Relaxed structures: P6422 TaSi2(0001) on Fm-3m VN(100)

5 cells of TaSi2(0001) on 12 of VN(100), with [1-100] along [001]; the film is strained by +3.2% and −0.7% in the plane and −0.3% along its normal. The learned potential PET-MAD placed the film on the substrate, for up to three pairs of terminations. DFT then relaxed up to 6 Å on each side of the interface, with the rest of the substrate held and the rest of the film rigid, and the same atoms of each slab alone.

The strained slab of P6422 TaSi2(0001) alone (60 Si and 30 Ta atoms), relaxed in r2SCAN+rVV10:
90
Lattice="5.7975 5.7975 0 -11.595 5.7975 0 0 0 24" pbc="T T F"
Si -1.185 2.354 6.466
Si -3.991 2.944 6.466
Si 3.453 3.514 6.466
Si 0.647 4.104 6.466
Si -9.301 4.673 6.466
Si -4.663 5.833 6.466
Si -7.469 6.423 6.466
Si -0.025 6.992 6.466
Si -2.831 7.582 6.466
Si -6.31 11.061 6.466
Ta 1.471 1.49 6.65
Ta -6.646 3.809 6.65
Ta -2.007 4.969 6.65
Ta 2.631 6.128 6.65
Ta -5.486 8.447 6.65
Si 0.058 1.813 8.705
Ta -2.587 2.65 8.738
Si -5.232 3.486 8.705
Ta 2.051 3.809 8.738
Si -8.059 4.132 8.705
Si -0.594 4.646 8.705
Si -3.421 5.292 8.705
Si 4.044 5.805 8.705
Ta -6.066 6.128 8.738
Si 1.217 6.451 8.705
Si -8.711 6.965 8.705
Ta -1.428 7.288 8.738
Si -4.073 8.124 8.705
Si -6.899 8.77 8.705
Ta -4.906 10.766 8.738
Si 0.443 0.559 10.902
Si -2.139 1.262 10.903
Ta -0.268 3.229 10.892
Si -3.036 4.037 10.902
Ta 4.37 4.389 10.892
Si -5.618 4.741 10.903
Si 1.602 5.197 10.902
Ta -8.385 5.548 10.892
Si -0.98 5.9 10.903
Ta -3.747 6.708 10.892
Si -6.514 7.516 10.902
Ta 0.891 7.867 10.892
Si -9.096 8.219 10.903
Si -1.876 8.675 10.902
Si -4.458 9.379 10.903
Ta 1.47 1.49 13.106
Si -1.201 2.205 13.085
Si -3.973 3.097 13.085
Ta -6.646 3.808 13.106
Si 0.665 4.256 13.085
Ta -2.009 4.968 13.106
Si 5.303 5.416 13.085
Si -4.68 5.683 13.085
Ta 2.629 6.128 13.106
Si -7.451 6.575 13.085
Si -0.042 6.843 13.085
Si -2.813 7.735 13.085
Ta -5.487 8.447 13.106
Si -8.158 9.162 13.085
Si -3.52 10.321 13.085
Si 0.08 1.837 15.248
Ta -2.588 2.648 15.238
Si -5.25 3.462 15.246
Ta 2.05 3.807 15.238
Si -8.037 4.155 15.248
Si -0.612 4.622 15.246
Si -3.399 5.315 15.248
Si 4.026 5.781 15.246
Ta -6.066 6.126 15.238
Si 1.239 6.474 15.248
Si -8.729 6.941 15.246
Ta -1.428 7.286 15.238
Si -4.091 8.1 15.246
Si -6.877 8.793 15.248
Ta -4.907 10.764 15.238
Ta -0.267 3.228 17.324
Ta 4.371 4.388 17.324
Ta -8.383 5.547 17.324
Ta -3.745 6.707 17.324
Ta 0.893 7.866 17.324
Si 0.511 0.591 17.434
Si -2.195 1.234 17.43
Si -2.968 4.07 17.434
Si -5.673 4.713 17.43
Si 1.67 5.229 17.434
Si -1.035 5.873 17.43
Si -6.446 7.548 17.434
Si -9.152 8.191 17.43
Si -1.808 8.708 17.434
Si -4.514 9.351 17.43
